Relaxed structures from a DFT study of a free-standing (111) film of 5 cation layers cut from non-polar orthorhombic (Pbcn) ZrO2; indexed on a 5.0 × 5.6 × 5.2 Å cell, in-plane lattice relaxed, with areas as cut, bare

They can include metastable forms, forms that only their symmetry keeps from distorting, and reference structures, such as a clean host or a free molecule. Many lattices were held, and may come from another functional. Learned potentials proposed many of the starting structures, and made any amorphous part.

A film (40 O and 20 Zr atoms), relaxed in r2SCAN+rVV10 with the lattice free:
60
Lattice="6.8182 -0.0585 0 -3.3609 5.7818 0 0 0 30.1" pbc="T T F"
O 2.096 1.321 7.014
O 5.505 1.292 7.013
O 0.418 4.535 7.304
O 3.827 4.506 7.304
Zr 0.4 2.45 7.729
Zr 3.81 2.42 7.728
Zr -1.28 5.308 8.312
Zr 2.129 5.278 8.312
O 2.112 3.227 8.702
O -1.298 3.256 8.702
O 0.386 0.827 9.052
O 3.796 0.798 9.052
O 2.128 5.242 10.465
O -1.281 5.271 10.465
O 0.404 2.92 10.948
O 3.813 2.891 10.949
Zr 0.386 0.818 11.175
Zr 3.795 0.789 11.175
Zr -1.295 3.621 11.884
Zr 2.114 3.592 11.884
O 2.096 1.488 12.129
O 5.505 1.459 12.129
O 3.829 4.927 12.574
O 0.42 4.957 12.574
O -1.297 3.599 13.996
O 2.112 3.57 13.996
O 0.388 1.288 14.467
O 3.798 1.259 14.467
Zr 0.418 4.936 14.681
Zr 3.828 4.906 14.682
Zr 2.099 1.949 15.419
Zr 5.508 1.919 15.419
O -1.28 5.625 15.633
O 2.129 5.596 15.633
O 0.404 3.314 16.105
O 3.813 3.285 16.105
O 2.097 1.926 17.526
O 5.506 1.897 17.526
O -2.988 5.424 17.97
O 0.421 5.394 17.97
Zr 0.403 3.291 18.216
Zr 3.812 3.262 18.216
Zr 2.083 0.311 18.925
Zr 5.492 0.282 18.925
O -1.296 3.992 19.152
O 2.113 3.963 19.152
O 0.388 1.64 19.635
O 3.797 1.611 19.635
O 2.081 0.301 21.048
O 5.49 0.271 21.048
O 3.812 3.624 21.398
O 0.403 3.654 21.398
Zr 0.385 1.602 21.788
Zr 3.794 1.573 21.788
Zr 2.113 4.431 22.373
Zr -1.296 4.46 22.371
O 2.097 2.345 22.796
O -1.312 2.375 22.796
O -2.991 5.589 23.087
O 0.419 5.56 23.087
